Relaxed structures: Pm-3m HfRu(110) on I-4 Ni3P(101)

6 cells of HfRu(110) on 2 of Ni3P(101), with [1-10] along [010]; the film is strained by +1.9% and −2.9% in the plane and +1.1% along its normal. The learned potential PET-MAD placed the film on the substrate, for up to three pairs of terminations. DFT then relaxed up to 6 Å on each side of the interface, with the rest of the substrate held and the rest of the film rigid, and the same atoms of each slab alone.

The interface (36 Hf, 72 Ni, 24 P and 36 Ru atoms), relaxed in r2SCAN+rVV10:
168
Lattice="-5.9117 6.5784 0 -7.3202 -6.5784 0 0 0 38.4" pbc="T T F"
P -6.282 -5.289 7.023
P -5.578 1.289 7.023
Ni -6.357 -0.648 7.518
Ni -5.652 5.931 7.518
Ni -8.326 -4.937 7.685
Ni -7.621 1.641 7.685
Ni -10.166 1.119 7.901
Ni -3.55 1.119 7.901
Ni -5.605 -3.371 8.035
Ni -10.573 -1.449 7.968
Ni -3.957 -1.45 7.968
Ni -4.901 3.208 8.035
P -9.913 -3.495 8.371
P -9.209 3.083 8.371
Ni -7.941 -2.513 8.52
Ni -7.237 4.065 8.52
Ni -8.343 -0.24 9.059
Ni -1.727 -0.24 9.059
Ni -6.48 -5.513 9.304
Ni -5.775 1.066 9.304
Ni -5.842 -1.389 9.683
P -10.472 -0.138 9.675
P -3.856 -0.138 9.675
Ni -5.138 5.189 9.683
P -6.59 -3.386 10.024
P -5.886 3.192 10.024
Ni -8.611 -4.387 10.084
Ni -7.907 2.192 10.084
Ni -10.417 2.155 10.227
Ni -3.801 2.155 10.227
Ni -9.969 -2.171 10.305
Ni -3.353 -2.172 10.305
P -7.096 0.122 10.819
P -0.481 0.121 10.819
Ni -7.775 -1.964 11.212
Ni -7.071 4.615 11.212
Ni -9.179 0.323 11.42
Ni -2.563 0.323 11.42
Ni -11.599 -0.134 11.661
Ni -4.983 -0.134 11.661
Ni -5.259 -2.71 11.806
Ni -4.555 3.868 11.806
Ni -6.915 -4.606 11.911
Ni -6.21 1.972 11.911
Ni -9.357 -3.785 12.336
Ni -8.652 2.793 12.336
P -10.593 1.798 12.456
P -3.977 1.798 12.456
Ni -9.791 -1.516 12.899
Ni -3.112 -1.502 12.982
Ni -7.2 -0.159 13.037
Ni -0.59 -0.173 13.042
Ni -7.249 -2.638 13.489
P -11.926 -1.361 13.526
P -5.261 -1.406 13.526
Ni -6.579 3.994 13.525
P -7.972 -4.629 13.918
Ni -2.637 0.899 13.932
P -7.288 1.977 13.889
Ni -5.204 0.81 14.038
Ni -9.28 0.94 13.98
Ni -11.883 0.894 14.118
Ni -4.032 3.198 14.166
Ni -4.742 -3.405 14.251
P -8.478 -1.132 14.586
P -1.876 -1.111 14.78
Ni -9.15 -3.227 15.098
Ni -8.408 3.344 15.222
Ni -10.553 -0.939 15.256
Ni -6.371 -1.43 15.424
Ni -3.95 -1.116 15.379
Ni -5.693 5.218 15.486
Ni -5.897 2.599 15.613
Ni -7.561 0.746 15.745
Ni -6.62 -3.9 15.836
Ni -1.025 0.773 15.776
Ni -3.457 1.563 16.095
P -5.35 0.465 16.215
Ni -10.05 1.653 16.258
P -11.937 0.546 16.369
Ni -8.511 -1.435 16.731
Ni -3.958 3.9 16.773
Ni -1.908 -1.235 17.134
Ni -4.867 -2.714 17.359
P -6.221 3.782 17.369
Ni -9.2 -3.546 17.528
Ni -8.257 2.907 17.622
Ni -6.6 -0.472 17.744
Ni -10.412 -0.446 17.718
P -8.579 0.728 17.718
P -7.029 -2.795 17.823
Ni -4.132 -0.412 17.8
P -2.309 0.915 17.842
Ni -7.352 -5.099 17.882
Ni -5.082 1.974 17.898
Ni -5.386 5.678 17.885
Hf -3.21 -2.204 19.639
Hf -3.668 3.37 19.558
Hf -5.539 -4.449 19.652
Hf -8.604 -1.178 19.668
Ru -6.426 3.787 19.74
Ru -5.873 -1.748 19.83
Ru -8.289 -3.838 19.937
Hf -0.771 -0.02 19.904
Ru -3.448 0.639 19.944
Hf -6.199 1.012 19.862
Ru -8.848 1.616 19.889
Ru -11.304 -0.579 20.007
Ru -4.395 -3.319 22.096
Hf -7.084 -2.776 22.082
Ru -9.794 -2.206 22.133
Ru -1.972 -1.125 22.119
Hf -4.649 -0.595 22.1
Ru -7.364 -0.043 22.113
Hf -10.062 0.513 22.109
Hf -2.243 1.675 22.124
Ru -4.947 2.167 22.111
Hf -7.646 2.735 22.085
Hf -5.161 4.872 22.1
Ru -6.848 -5.506 22.151
Hf -5.623 -4.41 24.406
Ru -8.321 -3.859 24.421
Hf -3.187 -2.221 24.411
Ru -5.877 -1.668 24.409
Hf -8.578 -1.127 24.406
Ru -11.28 -0.575 24.42
Hf -0.743 -0.023 24.402
Ru -3.447 0.524 24.41
Hf -6.143 1.075 24.396
Ru -8.836 1.62 24.409
Hf -3.705 3.27 24.419
Ru -6.406 3.812 24.407
Ru -6.845 -5.506 26.698
Ru -4.405 -3.313 26.698
Hf -7.103 -2.765 26.698
Ru -9.801 -2.217 26.698
Ru -1.965 -1.121 26.698
Hf -4.663 -0.572 26.698
Ru -7.361 -0.024 26.698
Hf -10.059 0.524 26.698
Hf -2.223 1.621 26.698
Ru -4.921 2.169 26.698
Hf -7.619 2.717 26.698
Hf -5.179 4.91 26.698
Ru -8.322 -3.863 28.994
Ru -5.882 -1.67 28.994
Ru -11.277 -0.574 28.994
Ru -3.442 0.522 28.994
Ru -8.838 1.619 28.994
Ru -6.397 3.812 28.994
Hf -5.621 -4.408 29.052
Hf -3.181 -2.216 29.052
Hf -8.577 -1.119 29.052
Hf -0.741 -0.023 29.052
Hf -6.137 1.074 29.052
Hf -3.697 3.267 29.052
Ru -6.839 -5.509 31.142
Ru -4.399 -3.317 31.142
Ru -9.795 -2.22 31.142
Ru -1.959 -1.124 31.142
Ru -7.355 -0.027 31.142
Ru -4.915 2.165 31.142
Hf -7.098 -2.763 31.383
Hf -4.658 -0.571 31.383
Hf -10.054 0.526 31.383
Hf -2.218 1.622 31.383
Hf -7.614 2.719 31.383
Hf -5.174 4.911 31.383

The strained slab of Pm-3m HfRu(110) alone (36 Hf and 36 Ru atoms), relaxed in r2SCAN+rVV10:
72
Lattice="-5.9117 6.5784 0 -7.3202 -6.5784 0 0 0 25.6" pbc="T T F"
Hf -5.607 -4.409 7.029
Hf -3.167 -2.217 7.029
Hf -8.562 -1.12 7.029
Hf -0.727 -0.024 7.029
Hf -6.122 1.073 7.029
Hf -3.682 3.265 7.029
Ru -8.304 -3.863 7.247
Ru -5.864 -1.67 7.247
Ru -11.26 -0.573 7.247
Ru -3.424 0.523 7.247
Ru -8.819 1.619 7.247
Ru -6.38 3.812 7.247
Hf -7.085 -2.765 9.34
Hf -4.645 -0.572 9.34
Hf -10.041 0.524 9.34
Hf -2.205 1.621 9.34
Hf -7.601 2.717 9.34
Hf -5.16 4.91 9.34
Ru -6.827 -5.506 9.388
Ru -4.387 -3.313 9.388
Ru -9.783 -2.217 9.388
Ru -1.947 -1.121 9.388
Ru -7.343 -0.024 9.388
Ru -4.903 2.169 9.388
Hf -5.607 -4.409 11.655
Ru -8.305 -3.861 11.674
Hf -3.167 -2.217 11.655
Ru -5.865 -1.669 11.674
Hf -8.563 -1.12 11.655
Ru -11.261 -0.572 11.674
Hf -0.727 -0.024 11.655
Ru -3.425 0.524 11.674
Hf -6.123 1.073 11.655
Ru -8.821 1.621 11.674
Hf -3.683 3.265 11.655
Ru -6.381 3.813 11.674
Ru -6.827 -5.505 13.949
Ru -4.387 -3.312 13.949
Hf -7.085 -2.764 13.949
Ru -9.783 -2.216 13.949
Ru -1.947 -1.12 13.949
Hf -4.645 -0.572 13.949
Ru -7.343 -0.023 13.949
Hf -10.041 0.525 13.949
Hf -2.205 1.621 13.949
Ru -4.903 2.17 13.949
Hf -7.601 2.718 13.949
Hf -5.161 4.91 13.949
Ru -8.304 -3.862 16.245
Ru -5.863 -1.669 16.245
Ru -11.259 -0.573 16.245
Ru -3.423 0.523 16.245
Ru -8.819 1.62 16.245
Ru -6.379 3.813 16.245
Hf -5.603 -4.407 16.303
Hf -3.163 -2.215 16.303
Hf -8.559 -1.118 16.303
Hf -0.723 -0.022 16.303
Hf -6.119 1.075 16.303
Hf -3.679 3.267 16.303
Ru -6.821 -5.509 18.393
Ru -4.381 -3.316 18.393
Ru -9.777 -2.219 18.393
Ru -1.941 -1.123 18.393
Ru -7.337 -0.027 18.393
Ru -4.897 2.166 18.393
Hf -7.08 -2.763 18.633
Hf -4.64 -0.57 18.633
Hf -10.036 0.527 18.633
Hf -2.2 1.623 18.633
Hf -7.596 2.719 18.633
Hf -5.156 4.912 18.633

The interface (36 Hf, 72 Ni, 24 P and 36 Ru atoms), relaxed in r2SCAN+rVV10:
168
Lattice="-5.9117 6.5784 0 -7.3202 -6.5784 0 0 0 38.4" pbc="T T F"
Ni -7.68 -5.872 7.177
Ni -6.976 0.707 7.177
Ni -5.013 -4.254 7.34
Ni -4.308 2.325 7.34
P -9.078 1.166 7.467
P -2.462 1.166 7.467
Ni -11.009 -0.104 7.629
Ni -4.393 -0.104 7.629
P -5.09 -2.131 7.815
P -4.386 4.447 7.815
Ni -7.12 -3.083 8.043
Ni -6.415 3.496 8.043
Ni -9.653 -3.142 8.167
Ni -8.949 3.436 8.167
Ni -8.632 -0.791 8.364
Ni -2.016 -0.791 8.364
P -6.393 -5.176 8.686
P -5.689 1.403 8.686
Ni -6.349 -0.806 9.075
Ni -5.645 5.772 9.075
Ni -8.483 -4.981 9.315
Ni -7.779 1.597 9.315
Ni -10.177 1.109 9.625
Ni -3.561 1.109 9.625
Ni -10.488 -1.469 9.732
Ni -3.872 -1.469 9.732
Ni -5.502 -3.34 9.869
Ni -4.797 3.238 9.869
Ni -7.982 -2.533 10.228
Ni -7.278 4.045 10.228
P -9.913 -3.538 10.358
P -9.208 3.041 10.358
Ni -8.348 -0.257 10.85
Ni -1.732 -0.257 10.85
Ni -6.523 -5.497 10.893
Ni -5.819 1.082 10.893
Ni -5.862 -1.337 11.423
P -10.519 -0.127 11.44
P -3.903 -0.127 11.44
Ni -5.157 5.241 11.423
P -6.588 -3.366 11.802
P -5.883 3.212 11.802
Ni -8.572 -4.393 11.866
Ni -7.868 2.186 11.866
Ni -10.473 2.099 11.991
Ni -3.857 2.099 11.991
Ni -9.986 -2.144 12.112
Ni -3.371 -2.144 12.112
P -7.088 0.149 12.566
P -0.472 0.149 12.566
Ni -7.752 -1.958 13.024
Ni -7.068 4.626 12.993
Ni -9.167 0.267 13.18
Ni -2.583 0.253 13.169
Ni -11.606 -0.161 13.428
Ni -4.994 -0.21 13.502
Ni -5.245 -2.757 13.602
Ni -6.182 1.973 13.639
Ni -4.573 3.904 13.571
Ni -6.925 -4.608 13.704
Ni -9.33 -3.749 14.124
Ni -8.662 2.818 14.093
P -10.574 1.758 14.202
P -3.958 1.827 14.152
Ni -9.717 -1.463 14.819
Ni -3.181 -1.512 14.846
Ni -0.652 -0.147 14.807
Ni -7.11 -0.207 14.863
Ni -7.286 -2.628 15.364
P -5.334 -1.529 15.386
P -11.953 -1.381 15.354
Ni -6.606 4.073 15.354
Ni -9.146 0.893 15.643
Ni -2.739 0.869 15.634
P -7.258 2.035 15.593
P -8.079 -4.661 15.707
Ni -11.828 0.785 15.732
Ni -5.23 1.14 15.79
Ni -3.845 3.281 15.86
Ni -4.723 -3.607 16.057
P -1.946 -1.151 16.63
P -8.411 -1.039 16.63
Ni -9 -3.137 17.209
Ni -10.519 -1.133 17.216
Ni -8.283 3.234 17.165
Ni -4.057 -1.629 17.285
Ni -5.722 5.609 17.359
Ni -6.802 -4.154 17.464
Ni -7.047 0.889 17.454
Ni -6.509 -1.678 17.558
Ni -1.523 0.814 17.638
Ni -5.774 3.116 17.559
P -4.969 0.24 17.748
Ni -3.667 1.953 17.73
P -11.475 0.743 17.845
Ni -9.371 1.133 17.928
Hf -4.825 -3.611 19.297
Hf -2.319 -1.488 19.405
Hf -10.341 -2.689 19.518
Hf -7.917 -0.491 19.573
Ru -8.025 2.376 19.635
Hf -7.346 -5.886 19.738
Ru -7.653 -3.182 19.657
Ru -5.055 -0.939 19.714
Ru -10.607 -0.032 19.828
Hf -5.434 1.804 19.772
Ru -5.636 4.503 19.794
Ru -2.685 1.179 19.886
Hf -9.342 1.237 21.845
Ru -3.665 -2.633 21.902
Hf -6.362 -2.12 21.862
Hf -6.921 3.435 21.945
Ru -6.109 -4.818 21.962
Hf -8.826 -4.249 21.959
Ru -9.065 -1.55 21.967
Hf -11.76 -1.024 21.997
Ru -1.208 -0.441 22.02
Hf -3.897 0.07 21.965
Ru -6.645 0.635 21.955
Ru -4.204 2.838 22.03
Hf -4.888 -3.731 24.217
Ru -5.156 -1.002 24.247
Hf -7.853 -0.443 24.208
Hf -5.418 1.744 24.246
Ru -8.113 2.296 24.243
Hf -7.33 -5.916 24.255
Ru -7.58 -3.177 24.258
Hf -10.28 -2.636 24.271
Hf -2.455 -1.545 24.262
Ru -10.538 0.114 24.255
Ru -2.711 1.198 24.277
Ru -5.668 4.486 24.284
Ru -6.112 -4.829 26.54
Hf -8.81 -4.281 26.54
Ru -3.672 -2.636 26.54
Hf -6.37 -2.088 26.54
Ru -9.068 -1.54 26.54
Hf -11.766 -0.992 26.54
Ru -1.232 -0.444 26.54
Hf -3.93 0.105 26.54
Ru -6.628 0.653 26.54
Hf -9.326 1.201 26.54
Ru -4.188 2.846 26.54
Hf -6.886 3.394 26.54
Ru -7.589 -3.186 28.835
Ru -5.149 -0.993 28.835
Ru -10.544 0.103 28.835
Ru -2.708 1.199 28.835
Ru -8.104 2.296 28.835
Ru -5.664 4.489 28.835
Hf -7.329 -5.924 28.894
Hf -4.888 -3.731 28.894
Hf -10.284 -2.635 28.894
Hf -2.448 -1.539 28.894
Hf -7.844 -0.442 28.894
Hf -5.404 1.751 28.894
Ru -6.106 -4.832 30.983
Ru -3.666 -2.64 30.983
Ru -9.062 -1.543 30.983
Ru -1.226 -0.447 30.983
Ru -6.622 0.649 30.983
Ru -4.182 2.842 30.983
Hf -8.805 -4.279 31.224
Hf -6.365 -2.086 31.224
Hf -11.761 -0.99 31.224
Hf -3.925 0.106 31.224
Hf -9.321 1.203 31.224
Hf -6.881 3.396 31.224

The interface (36 Hf, 72 Ni, 24 P and 36 Ru atoms), relaxed in r2SCAN+rVV10:
168
Lattice="-5.9117 6.5784 0 -7.3202 -6.5784 0 0 0 38.4" pbc="T T F"
Ni -9.293 -4.152 7.181
Ni -8.945 -0.165 7.157
Ni -2.329 -0.165 7.157
Ni -8.588 2.426 7.181
Ni -10.605 -2.043 7.365
Ni -3.989 -2.042 7.365
P -8.455 -2.224 7.606
P -7.751 4.355 7.606
Ni -6.536 -1.267 7.735
Ni -5.831 5.311 7.735
Ni -7.659 -5.598 8.254
Ni -6.954 0.98 8.254
Ni -5.046 -4.202 8.373
Ni -4.342 2.376 8.373
Ni -11.056 -0.056 8.748
Ni -4.441 -0.056 8.748
P -9.123 1.157 8.802
P -2.507 1.157 8.802
P -5.161 -2.123 9.143
P -4.456 4.455 9.143
Ni -7.194 -3.155 9.184
Ni -6.49 3.423 9.184
Ni -9.704 -3.18 9.428
Ni -9 3.398 9.428
Ni -8.583 -0.874 9.506
Ni -1.967 -0.874 9.506
P -6.366 -5.158 9.892
P -5.662 1.421 9.892
Ni -6.345 -0.689 10.334
Ni -5.64 5.889 10.334
Ni -8.468 -5.003 10.567
Ni -7.764 1.575 10.567
Ni -10.187 1.125 10.809
Ni -3.571 1.125 10.809
Ni -10.492 -1.439 10.934
Ni -3.876 -1.439 10.934
Ni -5.509 -3.337 11.041
Ni -4.805 3.242 11.041
Ni -7.95 -2.522 11.466
Ni -7.245 4.056 11.466
P -9.895 -3.509 11.601
P -9.191 3.07 11.601
Ni -6.51 -5.47 12.144
Ni -8.358 -0.252 12.065
Ni -1.742 -0.252 12.065
Ni -5.806 1.108 12.144
Ni -5.86 -1.32 12.629
Ni -5.156 5.258 12.629
P -10.53 -0.106 12.66
P -3.905 -0.097 12.661
P -6.57 -3.364 13.048
P -5.858 3.239 13.041
Ni -8.554 -4.359 13.126
Ni -7.834 2.198 13.068
Ni -10.456 2.126 13.199
Ni -3.849 2.136 13.217
Ni -9.992 -2.13 13.322
Ni -3.369 -2.115 13.322
P -7.09 0.178 13.767
P -0.497 0.205 13.822
Ni -7.769 -1.921 14.177
Ni -7.054 4.675 14.192
Ni -9.197 0.357 14.37
Ni -2.606 0.371 14.405
Ni -5.014 -0.086 14.658
Ni -11.651 -0.036 14.657
Ni -5.252 -2.711 14.797
Ni -4.515 3.878 14.829
Ni -6.193 2.032 14.957
Ni -6.994 -4.515 15.082
Ni -8.694 2.716 15.231
Ni -9.419 -3.894 15.367
P -10.669 1.834 15.532
P -4.021 1.767 15.641
Ni -9.732 -1.509 15.716
Ni -3.162 -1.501 15.763
Ni -7.263 -0.082 15.972
Ni -0.78 -0.013 16.1
P -5.508 -1.351 16.443
P -4.906 5.271 16.412
Ni -7.414 -2.49 16.515
Ni -6.705 4.004 16.543
Ni -9.293 0.928 16.998
P -7.298 1.931 16.966
Ni -11.956 0.87 17.179
Ni -5.398 0.928 17.305
Ni -4.421 3.272 17.346
P -7.882 -4.562 17.4
Ni -5.31 -3.418 17.401
Ni -2.796 0.97 17.406
P -1.958 -1.152 17.615
Ni -8.892 3.266 17.598
Ni -9.417 -3.044 17.657
Ni -10.675 -0.977 17.784
P -8.503 -0.985 17.764
Ni -4.1 -1.233 17.946
Hf -7.017 -2.325 19.474
Ru -7.481 0.449 19.516
Hf -10.177 1.119 19.485
Hf -5.241 5.469 19.494
Hf -7.575 3.273 19.644
Ru -6.925 -4.995 19.674
Hf -2.266 2.17 19.738
Ru -2.038 -0.517 19.794
Hf -4.781 0.106 19.803
Ru -4.954 2.778 19.793
Ru -4.384 -2.742 19.857
Ru -9.762 -1.696 19.893
Hf -5.646 -3.859 21.935
Hf -8.589 -0.547 21.924
Ru -8.319 -3.314 22.012
Hf -3.21 -1.656 21.996
Ru -5.932 -1.098 21.994
Ru -11.305 -0.001 21.961
Hf -0.736 0.534 21.987
Ru -3.476 1.101 22.044
Hf -6.201 1.665 22.012
Ru -8.848 2.18 21.967
Hf -3.743 3.859 21.987
Ru -6.429 4.394 21.996
Ru -6.863 -4.942 24.292
Ru -4.438 -2.75 24.282
Hf -7.132 -2.199 24.268
Ru -9.823 -1.643 24.285
Ru -1.991 -0.55 24.298
Hf -4.694 -0.004 24.293
Ru -7.389 0.546 24.287
Hf -10.083 1.087 24.264
Hf -2.244 2.194 24.282
Ru -4.956 2.741 24.296
Hf -7.654 3.29 24.295
Hf -5.201 5.483 24.292
Hf -5.652 -3.84 26.575
Ru -8.35 -3.292 26.575
Hf -3.212 -1.647 26.575
Ru -5.91 -1.099 26.575
Hf -8.607 -0.551 26.575
Ru -11.305 -0.003 26.575
Hf -0.771 0.546 26.575
Ru -3.469 1.094 26.575
Hf -6.168 1.642 26.575
Ru -8.865 2.19 26.575
Hf -3.727 3.835 26.575
Ru -6.425 4.383 26.575
Ru -6.87 -4.938 28.87
Ru -4.43 -2.745 28.87
Hf -7.125 -2.194 28.929
Ru -9.826 -1.649 28.87
Ru -1.99 -0.552 28.87
Hf -4.686 -0.001 28.929
Ru -7.386 0.544 28.87
Hf -10.081 1.095 28.929
Hf -2.245 2.192 28.929
Ru -4.946 2.737 28.87
Hf -7.641 3.288 28.929
Hf -5.201 5.481 28.929
Ru -8.343 -3.295 31.018
Ru -5.903 -1.102 31.018
Ru -11.299 -0.006 31.018
Ru -3.463 1.09 31.018
Ru -8.859 2.187 31.018
Ru -6.419 4.38 31.018
Hf -5.647 -3.838 31.259
Hf -3.207 -1.645 31.259
Hf -8.602 -0.549 31.259
Hf -0.766 0.547 31.259
Hf -6.162 1.644 31.259
Hf -3.722 3.837 31.259
